Relaxed structures: R-3m CsICl2(01-12) on C2/m BaBiO3(001)

2 cells of CsICl2(01-12) on 2 of BaBiO3(001), with [2-1-10] along [010]; the film is strained by −1.7% and −2.5% in the plane and +2.4% along its normal. The learned potential PET-MAD placed the film on the substrate, for up to three pairs of terminations. DFT then relaxed up to 6 Å on each side of the interface, with the rest of the substrate held and the rest of the film rigid, and the same atoms of each slab alone.

The interface (20 Ba, 20 Bi, 20 Cl, 10 Cs, 10 I and 60 O atoms), relaxed in r2SCAN+rVV10:
140
Lattice="3.0682 5.3104 0 -9.1913 5.3104 0 0 0 60.48" pbc="T T F"
Bi -5.901 6.879 6.807
O -4.17 5.946 7.36
O -0.716 0.741 7.474
Ba -0.227 3.378 7.867
Ba -2.462 8.425 7.89
O -1.29 5.941 8.143
O -5.448 8.48 8.051
O -2.85 3.328 8.183
O -6.971 5.787 8.203
Bi -5.906 10.453 8.984
Bi -2.916 5.165 9.093
O 1.499 4.32 9.829
O -0.059 1.663 10.121
O -4.651 4.532 10.098
O -3.141 7.017 10.115
Ba 0.21 6.836 10.186
Ba -5.922 6.991 10.395
O -4.804 9.725 10.59
O -1.658 4.422 10.653
Bi 0.149 3.403 11.551
Bi -2.873 8.735 11.603
O -4.151 2.398 12.538
O -7.212 7.708 12.538
Ba -9.049 5.228 12.894
Ba -2.919 5.228 12.894
O -1.187 2.403 13.114
O -5.736 5.138 13.114
O 0.394 5.138 13.114
O -4.248 7.713 13.114
Bi -2.917 1.686 14.119
Bi -5.979 6.996 14.119
O -3.16 3.543 15.124
O -7.709 6.278 15.124
O -1.579 6.278 15.124
O -6.221 8.854 15.124
Ba -5.977 3.453 15.344
Ba 0.153 3.453 15.344
O -1.684 0.973 15.7
O -4.745 6.283 15.7
Bi -9.066 5.238 16.645
Bi -2.936 5.238 16.645
O -7.256 4.192 17.59
O -1.126 4.192 17.59
Ba -2.963 1.712 17.946
Ba -6.025 7.022 17.946
O 0.35 1.622 18.166
O -4.292 4.197 18.166
O 1.837 4.197 18.166
O -2.712 6.933 18.166
Bi -6.023 3.48 19.171
Bi 0.107 3.48 19.171
O -1.624 2.762 20.176
O -6.266 5.337 20.176
O -0.136 5.337 20.176
O -4.685 8.073 20.176
Ba -9.082 5.248 20.396
Ba -2.953 5.248 20.396
O -4.789 2.767 20.752
O 1.34 2.767 20.752
Bi -2.98 1.722 21.697
Bi -6.042 7.032 21.697
O -1.171 0.676 22.642
O -4.232 5.987 22.642
Ba -6.069 3.506 22.998
Ba 0.061 3.506 22.998
O -2.756 3.417 23.218
O -7.398 5.992 23.218
O -1.268 5.992 23.218
O -5.818 8.727 23.218
Bi -9.128 5.274 24.223
Bi -2.999 5.274 24.223
O -0.18 1.821 25.228
O -4.729 4.557 25.228
O 1.401 4.557 25.228
O -3.241 7.132 25.228
Ba -2.997 1.732 25.448
Ba -6.058 7.042 25.448
O -7.895 4.561 25.803
O -1.765 4.561 25.803
Bi 0.025 3.561 26.729
Bi -3.069 8.845 26.712
O -7.504 7.821 27.69
O -1.351 7.731 27.821
O 0.297 5.34 27.909
O -4.524 7.792 27.93
Ba -3.097 5.283 27.989
O -5.907 5.25 28.093
Ba -0.023 0.112 28.165
O -1.432 2.743 28.154
Bi -6.073 7.095 29.195
Bi -0.008 7.046 29.284
O -6.139 8.911 30.11
O -1.544 5.722 30.183
O -7.617 6.241 30.194
O -3.68 3.608 30.336
Ba 0.352 3.496 30.428
Ba -6.552 3.822 30.445
O 1.413 6.25 30.423
O -4.404 6.449 30.444
Bi -3.072 5.213 31.534
Cl -1.203 3.515 33.074
Cl -5.894 4.891 33.386
I 0.519 1.8 35.008
I -4.175 4.235 35.235
Cs -0.077 5.779 35.401
Cs -5.063 8.333 35.559
Cl -2.491 3.545 36.975
Cl -7.038 5.948 37.132
Cl -2.607 7.047 37.698
Cl 1.914 4.402 37.782
Cs -0.246 2.12 39.461
Cs -4.842 4.775 39.461
I -1.008 6.104 39.462
I -5.603 8.759 39.462
Cl 0.62 5.154 41.181
Cl -3.976 7.81 41.181
Cl -2.592 3.48 41.881
Cl -7.187 6.136 41.881
I -0.962 2.535 43.608
I -5.558 5.191 43.608
Cs -1.728 6.517 43.606
Cs -6.324 9.172 43.606
Cl 0.665 1.587 45.326
Cl -3.93 4.242 45.326
Cl 0.522 5.223 46.027
Cl -4.073 7.878 46.027
Cs -1.682 2.949 47.752
I 2.152 4.278 47.754
Cs -6.278 5.604 47.752
I -2.444 6.933 47.754
Cl -0.825 6.002 49.497
Cl -5.42 8.658 49.497
Cl 0.56 1.659 50.207
Cl -4.035 4.314 50.207
Cs 1.414 4.708 51.848
Cs -3.182 7.363 51.848
I -2.419 3.377 52.01
I -7.015 6.032 52.01
Cl -0.829 2.461 53.731
Cl -5.425 5.116 53.731

The strained slab of R-3m CsICl2(01-12) alone (20 Cl, 10 Cs and 10 I atoms), relaxed in r2SCAN+rVV10:
40
Lattice="3.0682 5.3104 0 -9.1913 5.3104 0 0 0 33.6" pbc="T T F"
Cl -1.238 2.703 6.716
Cl -5.844 5.346 6.717
I 0.351 1.782 8.416
I -4.25 4.432 8.415
Cs -0.419 5.769 8.576
Cs -5.016 8.421 8.581
Cl -2.616 3.493 10.224
Cl -7.213 6.149 10.227
Cl 1.823 4.471 10.916
Cl -2.774 7.124 10.915
Cs -0.389 2.2 12.65
Cs -4.985 4.855 12.65
I -1.151 6.184 12.652
I -5.746 8.839 12.652
Cl 0.477 5.235 14.37
Cl -4.119 7.89 14.37
Cl -2.735 3.561 15.07
Cl -7.33 6.216 15.07
I -1.105 2.616 16.797
I -5.7 5.271 16.797
Cs -1.871 6.598 16.796
Cs -6.467 9.253 16.796
Cl 0.522 1.667 18.516
Cl -4.073 4.322 18.516
Cl 0.38 5.303 19.216
Cl -4.216 7.958 19.216
Cs -1.825 3.03 20.942
I 2.009 4.358 20.943
Cs -6.421 5.685 20.942
I -2.586 7.013 20.943
Cl -0.968 6.083 22.686
Cl -5.563 8.738 22.686
Cl 0.417 1.739 23.397
Cl -4.178 4.394 23.397
Cs 1.271 4.788 25.038
Cs -3.325 7.444 25.038
I -2.562 3.458 25.199
I -7.157 6.113 25.199
Cl -0.972 2.541 26.921
Cl -5.568 5.196 26.921
